Relaxed structures from a DFT study of these cases:
- Sn on Ga's site with added F near the interface of amorphous SiO2 on amorphous InGaZnO4 (model 2)
- Sn on Ga's site near the interface of amorphous SiO2 on amorphous InGaZnO4 (model 2)

They can include metastable forms and reference structures, such as a clean host or a free molecule. Learned potentials proposed many of the starting structures, and made any amorphous part.

A periodic cell (FGa19In20O150Si35SnZn20), relaxed in r2SCAN:
246
Lattice="11 0 0 0 11 0 0 0 26.7144" pbc="T T T"
In 0.009 8.961 0.038
O 6.993 1.399 0.096
In 8.456 5.752 0.133
O 3.56 9.01 0.111
Zn 9.026 1.065 0.202
O 7.255 3.903 0.52
Zn 10.717 3.434 0.621
O 6.762 6.884 0.734
Zn 5.894 0.12 0.897
O 6.798 9.435 0.913
O 9.752 10.455 0.988
Ga 2.557 10.47 1.059
Zn 2.725 7.502 1.179
O 9.73 7.688 1.236
O 4.03 6.174 1.614
O 4.241 0.029 1.739
O 9.51 2.312 1.749
Zn 2.359 2.494 1.706
O 1.471 9.118 1.757
O 1.018 4.01 2.017
O 1.623 0.794 2.111
O 9.103 5.209 2.12
Zn 10.762 6.46 2.292
In 8.506 9.129 2.26
Zn 10.568 0.673 2.408
In 7.893 3.357 2.56
In 5.761 6.612 2.564
O 1.565 6.774 2.819
O 3.563 3.265 2.928
In 2.876 5.186 3.109
O 6.62 1.923 3.386
Ga 4.576 10.22 3.393
O 7.523 7.544 3.487
O 8.923 10.723 3.541
O 6.772 4.985 3.588
Ga 1.709 8.509 3.569
O 3.621 8.683 3.647
In 0.097 3.613 3.838
O 6.348 10.068 3.786
Ga 8.549 5.89 3.879
Zn 4.809 2.307 3.996
Zn 1.899 0.776 4.198
O 0.147 1.613 4.196
O 10.225 6.566 4.287
Ga 7.332 0.549 4.439
O 3.833 0.559 4.433
O 4.404 6.177 4.353
O 9.17 3.986 4.479
O 0.942 9.944 4.495
Zn 10.108 0.051 5.08
O 1.596 4.624 5.076
Ga 5.714 5.061 5.213
Zn 6.787 8.534 5.155
Ga 3.771 7.635 5.446
O 1.87 7.729 5.418
O 4.588 3.585 5.598
O 8.589 1.127 5.729
In 0.325 6.318 6.06
O 6.432 6.606 6.058
O 5.003 8.953 6.078
O 6.125 0.88 6.161
O 2.387 1.819 6.23
Ga 2.803 3.625 6.164
O 8.207 9.361 6.198
O 7.085 4.108 6.3
Ga 1.104 9.447 6.34
In 8.978 3.046 6.398
In 4.253 0.009 6.459
O 0.095 -0.001 6.749
O 9.111 6.201 6.812
Zn 6.116 2.612 7.088
O 3.92 6.667 7.061
O 2.64 9.874 7.214
Zn 7.773 0.108 7.318
Ga 0.892 1.504 7.301
O 10.884 3.097 7.279
Ga 7.393 5.662 7.314
O 0.026 8.214 7.268
Sn 8.966 8.137 7.564
Zn 5.39 7.82 7.75
O 2.737 4.085 7.963
O 0.961 5.963 8.118
O 8.042 2.311 8.15
Ga 2.86 6.087 8.396
F 9.534 9.888 8.44
O 4.305 0.561 8.519
O 7.214 7.806 8.502
Zn 0.764 4.128 8.682
O 5.427 2.96 8.829
O 1.596 1.537 9.03
Zn 3.408 2.39 8.965
O 7.023 5.165 9.043
Ga 0.426 7.715 9.228
In 3.209 9.826 9.204
O 7.276 10.7 9.163
O 9.683 7.12 9.286
O 2.247 7.764 9.447
O 4.775 8.491 9.552
In 5.873 1.093 9.835
Ga 8.582 2.684 9.848
O 4.084 5.829 9.793
Ga 5.317 4.423 10.027
Ga 8.428 5.921 9.98
O 9.931 1.445 10.07
Zn 9.277 10.643 10.19
O 9.254 4.32 10.448
In 6.702 8.898 10.405
Ga 0.625 1.904 10.539
O 10.93 9.114 10.58
O 3.906 3.176 10.719
O 0.977 3.779 10.72
Ga 3.89 7.283 11.026
O 3.054 10.781 11
O 7.349 2.079 11.135
O 7.933 7.1 11.271
O 5.739 10.699 11.423
Ga 2.661 4.101 11.591
O 5.999 4.832 11.7
O 8.361 9.761 11.658
In 1.329 10.051 11.801
Zn 10.471 4.634 11.966
O 5.407 7.945 12.058
O 0.736 1.1 12.156
O 3.014 5.829 12.224
O 10.907 6.467 12.189
In 9.622 8.115 12.2
O 2.775 8.38 12.158
Zn 6.909 3.418 12.589
In 7.286 0.357 12.659
In 4.236 9.88 12.707
In 6.732 6.436 12.869
Zn 1.513 7.103 12.998
O 2.47 3.521 13.338
O 0.318 8.983 13.472
O 6.168 2.026 13.64
O 8.048 4.737 13.586
O 10.332 3.539 13.652
O 2.382 10.555 13.83
O 8.87 0.69 13.871
In 0.935 2.141 13.905
O 8.327 7.52 13.896
In 3.422 5.144 14.226
O 5.572 10.638 14.185
O 5.272 6.192 14.458
Si 9.136 4.12 14.629
Si 1.123 9.898 14.582
Si 5.561 1.131 14.841
O 0.119 0.125 15.009
O 2.119 6.611 15.006
Si 9.472 0.005 15.166
O 4.075 1.625 15.255
Si 8.211 8.104 15.395
O 8.998 9.495 15.393
O 8.33 3.037 15.515
O 4.034 8.252 15.636
O 1.6 2.614 15.736
Si 5.308 7.255 15.713
O 6.615 8.168 15.72
O 9.822 5.089 15.759
O 1.488 9.033 15.886
Si 2.517 7.803 16.055
O 6.524 1.23 16.154
Si 3.116 2.53 16.167
O 3.851 4.084 16.168
O 9.13 0.774 16.538
Si 7.956 1.874 16.564
O 8.824 7.272 16.623
O 5.143 6.283 17.005
Si 9.391 5.858 17.125
Si 4.669 4.804 17.442
O 2.551 7.459 17.624
O 3.142 2.031 17.684
O 5.926 3.916 17.848
O 8.254 5.067 17.954
O 7.968 2.428 18.078
O 10.583 6.157 18.176
O 0.744 0.82 18.399
Si 7.39 3.849 18.552
O 3.665 4.858 18.681
Si 2.006 1.808 18.802
Si 2.576 7.92 19.179
O 9.874 9.789 19.233
O 1.386 3.217 19.285
O 2.983 9.468 19.404
Si 10.856 0.068 19.546
Si 10.865 6.556 19.729
O 1.132 7.549 19.78
O 2.893 1.093 19.957
O 3.646 7.073 20.026
O 7.34 3.895 20.157
Si 3.802 5.483 20.178
O 9.929 1.148 20.344
O 9.687 7.437 20.426
O 0.127 5.171 20.546
Si 2.564 10.606 20.493
Si 9.297 9.002 20.577
O 0.966 10.517 20.605
Si 1.261 4.014 20.688
O 5.253 5.289 20.788
O 7.705 9.061 20.931
O 2.657 4.763 21.053
Si 6.471 4.452 21.405
Si 9.397 0.595 21.782
O 0.997 2.874 21.802
O 9.829 9.985 21.813
O 7.774 0.544 21.881
O 3.209 10.465 21.939
O 5.829 3.219 22.226
Si 7.253 10.012 22.198
O 7.331 5.434 22.318
O 5.664 9.861 22.288
O 10.043 1.51 22.939
Si 4.408 10.579 22.992
Si 0.472 2.244 23.185
O 4.879 1.068 23.39
O 9.627 4.955 23.43
O 8.822 7.383 23.364
Si 5.298 2.604 23.601
Si 8.275 5.859 23.556
O 7.864 9.724 23.68
O 1.395 1.181 24.007
O 3.941 3.329 24.17
O 0.482 3.439 24.255
O 0.958 5.962 24.261
O 3.898 9.855 24.331
Si 8.889 8.659 24.361
Si 10.794 4.858 24.517
O 6.465 2.819 24.72
O 3.253 7.291 24.777
O 10.336 9.152 24.809
O 7.596 5.639 24.974
Si 4.029 8.609 25.339
Si 2.08 6.331 25.366
O 5.613 8.282 25.428
Si 1.217 1.217 25.636
Si 3.467 3.48 25.707
O 8.184 8.216 25.778
O 2.761 4.917 25.91
O 10.274 4.87 26.074
O 10.793 1.761 26.186
O 2.385 2.318 26.241
O 1.558 10.755 26.221
Si 6.384 2.876 26.345
Si 6.764 8.222 26.53
O 4.773 3.128 26.647
O 1.33 7.118 26.559

A periodic cell (FGa19In20O150Si35SnZn20), relaxed in r2SCAN:
246
Lattice="11 0 0 0 11 0 0 0 26.7144" pbc="T T T"
In 0.077 8.972 0.029
O 6.965 1.365 0.128
In 8.393 5.726 0.057
Zn 9.019 1.055 0.16
O 3.561 9.034 0.156
O 7.224 3.89 0.488
Zn 10.679 3.454 0.605
O 6.718 6.88 0.689
O 6.843 9.453 0.928
O 9.808 10.471 0.92
Zn 5.901 0.138 1.079
Ga 2.592 10.509 1.14
O 9.821 7.697 1.248
Zn 2.738 7.554 1.263
O 9.476 2.313 1.683
Zn 2.297 2.584 1.72
O 3.996 6.169 1.665
O 1.443 9.177 1.796
O 4.264 10.938 1.915
O 0.927 4.085 2.045
O 9.065 5.196 2.024
O 1.62 0.858 2.129
Zn 10.806 6.363 2.222
In 8.606 9.156 2.172
Zn 10.57 0.746 2.381
In 7.853 3.337 2.51
In 5.753 6.63 2.546
O 1.537 6.818 2.902
O 3.498 3.292 2.982
In 2.863 5.226 3.196
O 6.547 1.906 3.295
O 7.591 7.541 3.336
O 8.912 10.849 3.388
O 6.736 5.028 3.61
Ga 1.62 8.577 3.599
O 3.519 8.649 3.604
Ga 4.57 10.155 3.644
Ga 8.517 5.853 3.744
In 0.023 3.658 3.89
O 6.392 10.082 3.922
Zn 4.79 2.345 4.046
Zn 1.885 0.842 4.209
O 0.109 1.63 4.234
Ga 7.392 0.616 4.323
O 10.221 6.268 4.301
O 9.014 3.843 4.362
O 4.446 6.258 4.394
O 3.809 0.615 4.491
O 0.982 10.022 4.613
Zn 7.253 8.589 5.011
O 1.565 4.622 5.104
Zn 10.06 10.962 5.054
Ga 5.725 5.193 5.302
Ga 3.657 7.676 5.424
O 1.745 7.761 5.53
O 9.172 9.006 5.514
O 4.55 3.667 5.588
O 8.504 1.115 5.735
O 4.684 9.135 5.918
Ga 2.75 3.58 6.143
In 0.248 6.31 6.138
O 6.672 6.863 6.062
O 5.945 1.189 6.319
O 2.301 1.768 6.316
In 8.911 3.166 6.387
O 6.997 4.331 6.417
Ga 1.119 9.451 6.45
In 4.141 0.178 6.562
F 7.048 9.578 6.857
O 10.869 10.877 6.94
O 3.994 6.673 7.021
O 9.522 5.311 7.089
Zn 5.905 2.905 7.244
Ga 7.73 5.905 7.29
Zn 7.488 0.605 7.439
Ga 0.792 1.418 7.421
O 10.797 2.969 7.35
Zn 5.527 7.985 7.352
O 2.541 10.043 7.41
O 0.016 8.287 7.546
Sn 9.132 9.094 7.454
O 2.851 4.077 7.895
O 7.955 2.403 8.161
O 1.078 6.03 8.199
Ga 2.983 5.92 8.339
O 8.297 7.5 8.342
Zn 10.899 4.49 8.586
O 4.376 0.67 8.672
O 8.395 10.352 8.805
Zn 3.261 2.474 8.912
O 7.148 5.403 9.036
O 1.557 1.449 9.1
O 5.382 3.149 9.069
O 5.365 8.723 9.077
In 3.526 9.748 9.223
Ga 0.675 7.803 9.301
O 2.55 7.786 9.592
Ga 8.558 2.743 9.84
O 4.114 5.774 9.837
Ga 8.707 6.226 9.805
Ga 5.654 4.748 9.919
O 9.452 4.418 10.131
O 9.914 1.57 10.234
O 0.382 9.545 10.158
Zn 9.785 10.645 10.16
O 10.347 7.017 10.288
In 6.91 8.935 10.395
In 5.272 1.429 10.459
Ga 0.655 2.032 10.566
O 3.604 2.612 10.877
O 1.02 3.836 10.888
O 7.322 2.181 11.133
Ga 3.662 7.114 11.144
O 3.438 10.598 11.111
O 7.873 7.143 11.191
O 6.034 10.675 11.333
O 8.637 9.747 11.554
Ga 2.726 3.942 11.68
O 5.908 4.789 11.752
In 1.53 10.132 11.78
Zn 10.569 4.745 11.893
O 5.294 7.909 11.874
O 0.873 1.118 12.136
O 2.973 5.709 12.261
In 9.651 7.979 12.253
O 2.692 8.276 12.331
In 7.56 0.413 12.499
Zn 6.918 3.433 12.683
In 6.687 6.444 12.797
In 4.351 9.68 12.803
O 10.747 6.332 12.903
Zn 1.442 7.06 13.206
O 0.28 9.089 13.343
O 6.157 1.898 13.514
O 2.607 3.434 13.456
O 8.068 4.778 13.547
O 10.33 3.504 13.608
O 8.151 7.622 13.845
O 2.433 10.507 13.841
O 8.978 0.738 13.853
In 0.938 2.15 13.905
O 5.625 10.521 14.189
In 3.464 5.104 14.279
O 5.274 6.251 14.426
Si 1.124 9.878 14.522
Si 9.171 4.134 14.58
Si 5.601 1.034 14.779
O 0.161 0.099 15.029
O 2.162 6.521 15.099
Si 9.519 0.012 15.158
O 4.136 1.546 15.249
O 8.293 3.059 15.428
Si 8.161 8.138 15.377
O 8.957 9.528 15.365
O 4.018 8.263 15.631
Si 5.293 7.263 15.728
O 1.623 2.504 15.757
O 9.851 5.041 15.764
O 6.595 8.175 15.826
O 1.424 8.933 15.792
O 6.588 1.192 16.067
Si 2.513 7.783 16.071
Si 3.151 2.438 16.151
O 3.874 4.006 16.168
O 9.182 0.823 16.505
Si 7.983 1.896 16.499
O 8.869 7.263 16.517
O 5.086 6.245 16.971
Si 9.397 5.86 17.09
Si 4.647 4.765 17.441
O 2.549 7.501 17.645
O 3.174 1.968 17.683
O 5.918 3.909 17.86
O 8.226 5.104 17.914
O 7.986 2.458 18.009
O 10.561 6.177 18.169
O 0.757 0.791 18.414
Si 7.399 3.862 18.521
O 3.637 4.845 18.671
Si 2.026 1.78 18.798
Si 2.574 7.921 19.207
O 1.407 3.196 19.269
O 9.877 9.777 19.259
O 2.987 9.463 19.436
Si 10.862 0.057 19.567
Si 10.858 6.549 19.726
O 1.129 7.537 19.793
O 2.901 1.085 19.977
O 3.646 7.056 20.032
O 7.364 3.878 20.127
Si 3.799 5.464 20.17
O 9.93 1.14 20.357
O 9.688 7.426 20.442
O 0.13 5.149 20.516
Si 2.567 10.603 20.52
Si 9.299 8.993 20.606
O 0.97 10.514 20.633
Si 1.265 3.993 20.672
O 5.263 5.259 20.745
O 2.659 4.744 21.05
O 7.709 9.056 20.97
Si 6.497 4.451 21.372
Si 9.403 0.593 21.801
O 0.998 2.856 21.789
O 9.836 9.982 21.835
O 7.78 0.541 21.905
O 3.216 10.441 21.959
O 5.866 3.245 22.237
O 7.375 5.46 22.239
Si 7.261 10.011 22.238
O 5.674 9.85 22.345
O 10.054 1.513 22.953
Si 4.408 10.585 23.016
Si 0.484 2.251 23.19
O 4.866 1.091 23.348
O 9.662 4.996 23.399
O 8.822 7.404 23.351
Si 8.29 5.873 23.503
Si 5.306 2.612 23.593
O 7.887 9.741 23.719
O 1.411 1.196 24.021
O 3.956 3.344 24.173
O 0.504 3.471 24.233
O 0.982 5.996 24.296
Si 8.908 8.657 24.377
O 3.88 9.905 24.371
Si 10.813 4.888 24.503
O 6.466 2.772 24.725
O 3.268 7.331 24.814
O 10.363 9.128 24.812
O 7.568 5.617 24.894
Si 2.11 6.354 25.403
O 5.622 8.363 25.436
Si 4.03 8.658 25.377
Si 1.231 1.232 25.652
Si 3.473 3.49 25.709
O 8.198 8.184 25.788
O 2.798 4.939 25.921
O 10.255 4.888 26.046
O 10.796 1.778 26.163
O 2.368 2.361 26.253
Si 6.364 2.828 26.345
O 1.605 10.789 26.266
Si 6.77 8.252 26.536
O 1.367 7.119 26.616
O 4.763 3.102 26.652

A periodic cell (FGa19In20O150Si35SnZn20), relaxed in r2SCAN:
246
Lattice="11 0 0 0 11 0 0 0 26.7144" pbc="T T T"
In 8.408 5.882 0.123
In 0.01 9.016 0.062
Zn 9.042 1.15 0.227
O 7.045 1.507 0.159
O 3.495 9.029 0.178
O 7.224 4.028 0.524
Zn 10.76 3.528 0.594
O 6.698 7.023 0.753
O 6.794 9.62 0.975
O 9.765 10.527 0.99
Ga 2.561 10.501 1.127
Zn 2.67 7.523 1.251
O 9.71 7.764 1.27
Zn 6.067 0.444 1.435
O 3.935 6.144 1.656
O 4.237 0.036 1.833
O 9.579 2.44 1.802
Zn 2.443 2.466 1.787
O 1.41 9.157 1.806
O 1.074 4.001 2.033
O 9.066 5.302 2.106
O 1.611 0.814 2.19
In 8.483 9.211 2.257
Zn 10.558 0.703 2.427
Zn 10.681 6.532 2.373
In 7.85 3.408 2.519
In 5.693 6.613 2.55
O 1.473 6.78 2.921
O 6.55 1.842 3.092
O 3.564 3.228 3.098
In 2.805 5.15 3.145
O 7.447 7.598 3.429
Ga 4.48 10.184 3.474
O 8.826 10.878 3.467
O 6.722 5.025 3.631
Ga 1.596 8.544 3.604
O 3.497 8.64 3.616
In 10.979 3.512 3.731
Ga 8.452 5.946 3.827
O 6.282 10.169 3.863
Zn 4.796 2.256 4.23
Zn 1.835 0.795 4.322
O 0.045 1.549 4.269
Ga 7.281 0.69 4.423
O 9.076 3.964 4.392
O 4.41 6.196 4.364
O 10.056 6.628 4.419
O 3.722 0.457 4.56
O 0.861 9.936 4.619
O 1.447 4.595 5.073
Zn 6.876 8.632 5.097
Zn 9.976 10.945 5.101
Ga 5.691 5.16 5.324
Ga 3.673 7.599 5.398
O 1.781 7.714 5.523
O 4.484 3.728 5.706
O 8.657 9.263 5.718
O 8.518 1.202 5.778
O 5.893 1.4 5.797
O 4.951 8.868 5.878
Ga 2.661 3.582 6.13
In 0.26 6.241 6.097
O 6.629 6.758 6.135
O 2.174 1.799 6.234
In 8.962 3.213 6.395
O 7.027 4.265 6.384
Ga 1.178 9.426 6.428
In 4.509 10.934 6.493
O 3.944 6.583 7.016
O 10.895 10.815 6.959
O 9.542 5.296 7.13
Zn 5.921 2.834 7.164
Ga 7.736 5.821 7.299
O 2.73 9.905 7.25
F 6.498 10.249 7.252
Ga 0.778 1.399 7.41
Zn 7.812 0.615 7.537
O 10.748 2.919 7.487
Zn 5.483 7.754 7.488
O 0.041 8.235 7.486
Sn 9.193 8.994 7.537
O 2.7 4.018 7.918
O 7.943 2.405 8.189
O 1.067 6.028 8.227
Ga 2.956 5.844 8.347
O 8.229 7.458 8.359
O 4.42 0.646 8.548
Zn 10.983 4.45 8.665
Zn 3.274 2.4 8.825
O 8.469 10.241 8.881
O 5.368 3.107 8.984
O 7.163 5.325 9.045
O 1.592 1.335 9.075
O 5.315 8.587 9.153
In 3.522 9.738 9.169
Ga 0.701 7.755 9.292
O 2.569 7.766 9.585
O 4.115 5.715 9.822
Ga 8.704 6.174 9.821
Ga 8.58 2.724 9.866
Ga 5.649 4.675 9.898
O 0.433 9.525 10.106
O 9.934 1.535 10.224
O 9.46 4.395 10.181
Zn 9.826 10.606 10.249
O 10.315 7.046 10.253
In 5.29 1.39 10.382
In 6.935 8.901 10.375
Ga 0.692 1.984 10.519
O 3.624 2.584 10.81
O 1.034 3.802 10.83
O 7.318 2.147 11.124
Ga 3.699 7.099 11.113
O 3.467 10.588 11.058
O 7.874 7.105 11.195
O 6.049 10.646 11.286
Ga 2.756 3.922 11.622
O 8.642 9.713 11.597
O 5.91 4.748 11.731
In 1.564 10.1 11.747
Zn 10.584 4.675 11.917
O 5.315 7.878 11.893
O 0.89 1.085 12.101
O 2.987 5.69 12.23
In 9.654 7.935 12.264
O 2.721 8.265 12.307
In 7.527 0.374 12.521
Zn 6.931 3.405 12.669
In 6.69 6.402 12.793
In 4.373 9.662 12.771
O 10.789 6.298 12.862
Zn 1.476 7.038 13.177
O 0.297 9.066 13.305
O 2.623 3.404 13.398
O 6.154 1.898 13.525
O 8.085 4.739 13.538
O 10.35 3.477 13.621
O 2.441 10.497 13.81
O 8.965 0.734 13.85
In 0.967 2.112 13.874
O 8.172 7.564 13.85
O 5.655 10.52 14.151
In 3.464 5.068 14.255
O 5.279 6.21 14.416
Si 1.13 9.86 14.488
Si 9.183 4.11 14.588
Si 5.61 1.023 14.782
O 0.161 0.078 14.996
O 2.176 6.496 15.086
Si 9.518 10.998 15.146
O 4.14 1.508 15.265
O 8.958 9.508 15.334
O 8.309 3.043 15.447
Si 8.166 8.114 15.37
O 4.026 8.241 15.602
O 1.641 2.502 15.721
Si 5.297 7.236 15.708
O 9.85 5.041 15.76
O 6.595 8.157 15.794
O 1.431 8.913 15.755
O 6.598 1.171 16.07
Si 3.159 2.424 16.149
Si 2.522 7.767 16.052
O 3.894 3.985 16.156
O 9.188 0.798 16.503
Si 7.991 1.877 16.513
O 8.86 7.256 16.531
O 5.095 6.229 16.96
Si 9.395 5.851 17.096
Si 4.654 4.751 17.437
O 2.557 7.524 17.632
O 3.154 1.979 17.686
O 5.919 3.898 17.879
O 8.231 5.081 17.915
O 7.981 2.439 18.025
O 10.553 6.179 18.177
O 0.745 0.802 18.415
Si 7.402 3.849 18.542
O 3.632 4.844 18.656
Si 2.009 1.793 18.806
Si 2.577 7.934 19.2
O 1.387 3.205 19.283
O 9.858 9.797 19.267
O 2.996 9.472 19.452
Si 10.855 0.068 19.574
Si 10.853 6.568 19.732
O 1.126 7.556 19.776
O 2.889 1.099 19.978
O 3.645 7.056 20.015
O 7.374 3.894 20.15
Si 3.799 5.465 20.156
O 9.938 1.163 20.363
O 0.13 5.174 20.529
O 9.685 7.449 20.451
Si 2.564 10.618 20.529
Si 9.285 9.014 20.62
O 0.967 10.513 20.629
Si 1.257 4.011 20.684
O 5.264 5.259 20.728
O 2.66 4.752 21.043
O 7.695 9.077 20.986
Si 6.488 4.462 21.392
Si 9.392 0.618 21.801
O 0.986 2.891 21.817
O 9.826 10.008 21.841
O 7.767 0.573 21.876
O 3.209 10.495 21.973
O 5.845 3.252 22.245
Si 7.241 10.052 22.239
O 7.325 5.477 22.296
O 5.654 9.885 22.36
O 10.035 1.536 22.959
Si 4.393 10.619 23.045
Si 0.455 2.287 23.212
O 4.877 1.112 23.408
O 9.62 5.061 23.426
O 8.752 7.465 23.386
Si 5.304 2.644 23.624
Si 8.244 5.926 23.552
O 7.872 9.82 23.723
O 1.388 1.242 24.049
O 3.95 3.373 24.198
O 0.438 3.502 24.257
O 0.965 6.018 24.281
Si 8.859 8.723 24.406
O 3.828 9.925 24.379
Si 10.777 4.936 24.521
O 6.471 2.859 24.742
O 3.258 7.347 24.834
O 10.326 9.163 24.839
O 7.56 5.694 24.966
Si 2.079 6.38 25.401
Si 3.993 8.69 25.4
O 5.589 8.446 25.48
Si 1.227 1.269 25.68
Si 3.474 3.525 25.736
O 8.143 8.307 25.829
O 2.754 4.957 25.926
O 10.238 4.953 26.073
O 10.803 1.832 26.212
O 2.399 2.361 26.281
O 1.555 10.811 26.281
Si 6.396 2.942 26.366
O 1.309 7.147 26.596
Si 6.724 8.405 26.6
O 4.781 3.183 26.676

A periodic cell (FGa19In20O150Si35SnZn20, charge +1, net moment 1 μB), relaxed in r2SCAN:
246
Lattice="11 0 0 0 11 0 0 0 26.7144" pbc="T T T"
In 8.379 5.856 0.089
In 0.04 9.024 0.078
Zn 9.038 1.181 0.206
O 7.046 1.506 0.161
O 3.511 9.032 0.186
O 7.221 4.02 0.519
Zn 10.75 3.543 0.584
O 6.708 7.027 0.767
O 6.813 9.626 0.979
O 9.786 10.575 1.032
Ga 2.586 10.494 1.127
Zn 2.682 7.52 1.247
O 9.741 7.824 1.312
Zn 6.067 0.445 1.429
O 3.939 6.13 1.648
Zn 2.412 2.48 1.75
O 9.578 2.444 1.805
O 1.427 9.171 1.812
O 4.24 0.047 1.857
O 1.064 4.011 2.022
O 9.065 5.323 2.088
O 1.6 0.815 2.218
In 8.468 9.196 2.283
Zn 10.688 6.54 2.368
Zn 10.524 0.706 2.462
In 7.847 3.419 2.514
In 5.689 6.612 2.549
O 1.485 6.79 2.908
O 6.553 1.85 3.092
O 3.517 3.203 3.098
In 2.806 5.151 3.138
O 7.444 7.605 3.44
Ga 4.506 10.179 3.491
O 8.891 10.886 3.465
O 6.726 5.03 3.625
Ga 1.61 8.55 3.607
O 3.517 8.639 3.607
In 10.98 3.554 3.729
Ga 8.454 5.952 3.82
O 6.326 10.188 3.863
O 0.041 1.546 4.201
Zn 4.779 2.264 4.223
Zn 1.85 0.815 4.35
O 9.072 3.955 4.384
O 4.407 6.192 4.356
O 10.068 6.61 4.405
Ga 7.254 0.736 4.458
O 3.732 0.45 4.575
O 0.881 9.958 4.616
O 1.44 4.613 5.056
Zn 6.885 8.629 5.115
Zn 9.971 10.905 5.149
Ga 5.687 5.157 5.32
Ga 3.676 7.596 5.394
O 1.783 7.724 5.513
O 4.473 3.726 5.683
O 8.699 9.237 5.696
O 8.533 1.204 5.771
O 5.89 1.413 5.787
O 4.961 8.867 5.863
Ga 2.655 3.607 6.115
In 0.25 6.25 6.111
O 6.623 6.753 6.129
O 2.105 1.83 6.152
In 8.969 3.237 6.404
O 7.017 4.258 6.374
Ga 1.188 9.433 6.43
In 4.545 10.914 6.512
O 10.917 10.839 6.941
O 3.943 6.581 7.005
O 9.526 5.31 7.111
Zn 5.941 2.825 7.18
O 2.743 9.909 7.245
F 6.565 10.248 7.171
Ga 7.721 5.813 7.301
Ga 0.775 1.42 7.414
O 10.757 2.945 7.485
Zn 5.481 7.742 7.491
O 0.04 8.245 7.475
Sn 9.171 8.953 7.54
Zn 7.868 0.616 7.564
O 2.696 4.022 7.903
O 7.945 2.413 8.181
O 1.063 6.03 8.219
Ga 2.954 5.859 8.349
O 8.188 7.445 8.357
O 4.44 0.64 8.541
Zn 0.037 4.431 8.725
Zn 3.302 2.425 8.833
O 8.498 10.241 8.859
O 5.361 3.097 8.985
O 7.166 5.297 9.043
O 1.621 1.353 9.051
O 5.323 8.623 9.125
In 3.51 9.741 9.177
Ga 0.701 7.763 9.292
O 2.572 7.752 9.569
O 4.125 5.718 9.81
Ga 8.699 6.156 9.824
Ga 8.584 2.717 9.87
Ga 5.649 4.663 9.906
O 0.458 9.539 10.086
O 9.949 1.523 10.177
O 9.463 4.386 10.185
O 10.291 7.073 10.223
Zn 9.827 10.591 10.255
In 5.28 1.373 10.405
In 6.899 8.864 10.421
Ga 0.703 1.971 10.506
O 3.624 2.587 10.812
O 1.031 3.803 10.786
O 7.32 2.129 11.117
Ga 3.697 7.087 11.117
O 3.467 10.595 11.059
O 7.867 7.076 11.2
O 6.042 10.633 11.299
Ga 2.744 3.921 11.621
O 8.633 9.696 11.585
O 5.908 4.73 11.732
In 1.563 10.098 11.753
Zn 10.577 4.646 11.93
O 5.318 7.872 11.881
O 0.886 1.085 12.091
O 2.989 5.683 12.226
In 9.645 7.923 12.268
O 2.723 8.261 12.296
In 7.517 0.355 12.536
Zn 6.933 3.387 12.672
O 10.799 6.292 12.826
In 6.689 6.376 12.808
In 4.363 9.654 12.786
Zn 1.477 7.037 13.184
O 0.297 9.054 13.299
O 2.589 3.405 13.389
O 6.142 1.885 13.516
O 8.086 4.728 13.529
O 10.347 3.469 13.619
O 8.973 0.734 13.836
O 8.171 7.551 13.847
O 2.433 10.489 13.806
In 0.955 2.094 13.883
O 5.654 10.512 14.153
In 3.448 5.052 14.265
O 5.264 6.2 14.408
Si 1.123 9.85 14.489
Si 9.18 4.103 14.59
Si 5.602 1.017 14.784
O 0.155 0.072 14.988
O 2.166 6.493 15.079
Si 9.51 10.996 15.14
O 4.131 1.5 15.263
O 8.944 9.507 15.312
O 8.304 3.034 15.441
Si 8.162 8.108 15.367
O 4.019 8.233 15.59
O 1.636 2.492 15.722
Si 5.288 7.226 15.703
O 9.844 5.041 15.755
O 6.589 8.143 15.784
O 1.424 8.906 15.753
O 6.593 1.17 16.067
Si 2.517 7.762 16.051
Si 3.152 2.411 16.158
O 3.883 3.975 16.158
O 9.182 0.792 16.496
Si 7.986 1.873 16.514
O 8.868 7.261 16.526
O 5.085 6.219 16.952
Si 9.389 5.851 17.094
Si 4.646 4.743 17.439
O 2.557 7.52 17.63
O 3.147 1.966 17.693
O 5.91 3.888 17.878
O 8.213 5.083 17.897
O 7.981 2.44 18.023
O 10.541 6.17 18.183
O 0.737 0.799 18.427
Si 7.396 3.849 18.536
O 3.625 4.842 18.658
Si 2.003 1.787 18.816
Si 2.569 7.935 19.198
O 1.385 3.202 19.289
O 9.848 9.798 19.283
O 2.988 9.472 19.451
Si 10.849 0.065 19.587
Si 10.847 6.567 19.735
O 1.116 7.559 19.768
O 2.881 1.096 19.992
O 3.634 7.057 20.017
O 7.376 3.902 20.145
Si 3.795 5.467 20.156
O 9.936 1.16 20.382
O 0.131 5.175 20.536
O 9.682 7.445 20.463
Si 2.557 10.611 20.535
Si 9.282 9.01 20.634
O 0.96 10.507 20.64
Si 1.259 4.013 20.687
O 5.264 5.27 20.722
O 2.663 4.749 21.048
O 7.693 9.069 21.008
Si 6.494 4.483 21.381
Si 9.394 0.614 21.819
O 0.986 2.897 21.826
O 7.769 0.57 21.907
O 9.822 10.002 21.863
O 3.2 10.477 21.981
O 5.857 3.281 22.253
O 7.34 5.51 22.27
Si 7.238 10.048 22.254
O 5.652 9.886 22.374
O 10.041 1.531 22.978
Si 4.387 10.625 23.043
Si 0.459 2.289 23.216
O 4.86 1.127 23.386
O 9.617 5.045 23.424
O 8.807 7.461 23.415
Si 8.252 5.931 23.535
Si 5.3 2.653 23.613
O 7.857 9.802 23.745
O 1.396 1.248 24.059
O 3.949 3.381 24.202
O 0.445 3.503 24.271
O 0.96 6.028 24.285
Si 8.866 8.729 24.422
O 3.839 9.944 24.396
Si 10.777 4.937 24.515
O 6.463 2.848 24.742
O 3.26 7.358 24.84
O 7.539 5.693 24.937
O 10.315 9.224 24.881
Si 2.079 6.389 25.398
Si 4.004 8.699 25.4
O 5.6 8.449 25.491
Si 1.229 1.278 25.683
Si 3.474 3.536 25.736
O 8.161 8.285 25.847
O 2.751 4.966 25.93
O 10.23 4.963 26.069
O 10.804 1.837 26.223
O 2.395 2.373 26.299
O 1.558 10.827 26.307
Si 6.386 2.936 26.359
O 1.311 7.159 26.598
Si 6.736 8.404 26.605
O 4.777 3.185 26.683
